Relaxed crystal structures

BaHgO2 (P-6m2), relaxed in r2SCAN:
{"group": "P-6m2", "cell": {"a": 3.99, "c": 6.702}, "sites": [["Ba", "1d", "1/3", "2/3", 0.5], ["Hg", "1a", 0, 0, 0], ["O", "2g", 0, 0, 0.2931]]}

Ra3BaO4 (P63/mmc), relaxed in r2SCAN:
{"group": "P6_3/mmc", "cell": {"a": 3.976, "c": 26.676}, "sites": [["Ba", "2c", "1/3", "2/3", 0.25], ["Ra", "2a", 0, 0, 0], ["Ra", "4f", "2/3", "1/3", 0.1261], ["O", "4f", "1/3", "2/3", 0.063], ["O", "4e", 0, 0, 0.1889]]}

Ra3BaO4 (P-6m2), relaxed in r2SCAN:
{"group": "P-6m2", "cell": {"a": 3.945, "c": 13.419}, "sites": [["Ba", "1c", "1/3", "2/3", 0], ["Ra", "2i", "2/3", "1/3", 0.2474], ["Ra", "1b", 0, 0, 0.5], ["O", "2g", 0, 0, 0.1217], ["O", "2h", "1/3", "2/3", 0.3729]]}

BaPoO3 (R-3c), relaxed in r2SCAN:
{"group": "R-3c", "cell": {"a": 6.244, "c": 15.104}, "sites": [["Ba", "6a", 0, 0, 0.25], ["Po", "6b", 0, 0, 0], ["O", "18e", 0.4372, 0, 0.25]]}
